Relaxed structures from a DFT study of gaseous MoMe(CO)2; name: dicarbonyl(methyl)molybdenum

They can include metastable forms and fragments. An ion may have rearranged or come apart. Learned potentials proposed many of the starting structures.

The neutral form of MoMe(CO)2 (3 C, 3 H, 1 Mo and 2 O atoms, doublet), relaxed in ωB97X-D3(BJ):
9
pbc="F F F"
Mo -0.709 0.911 0.333
C -0.689 -1.161 0.573
H -1.656 -1.507 0.163
H 0.097 -1.792 0.161
H -0.722 -1.325 1.666
C 1.151 1.288 0.533
O 2.291 1.46 0.579
C -0.105 1.044 -1.472
O 0.341 1.082 -2.536

The cation of MoMe(CO)2 (3 C, 3 H, 1 Mo and 2 O atoms, charge +1, triplet), relaxed in ωB97X-D3(BJ):
9
pbc="F F F"
Mo -0.512 0.135 1.054
C 0.667 1.218 -0.202
H 0.099 2.141 -0.404
H 1.563 1.467 0.39
H 0.975 0.771 -1.149
C 0.471 -1.611 0.929
O 1.033 -2.581 0.804
C -1.806 -0.569 -0.31
O -2.49 -0.97 -1.113

The anion of MoMe(CO)2 (3 C, 3 H, 1 Mo and 2 O atoms, charge -1, triplet), relaxed in ωB97X-D3(BJ):
9
pbc="F F F"
Mo -0.218 -0.097 -0.001
C 1.969 0.466 0.26
H 2.54 0.519 -0.678
H 2.126 1.419 0.786
H 2.453 -0.311 0.876
C -1.838 0.541 -0.779
O -2.851 0.914 -1.252
C -1.645 -1.352 0.308
O -2.536 -2.099 0.479
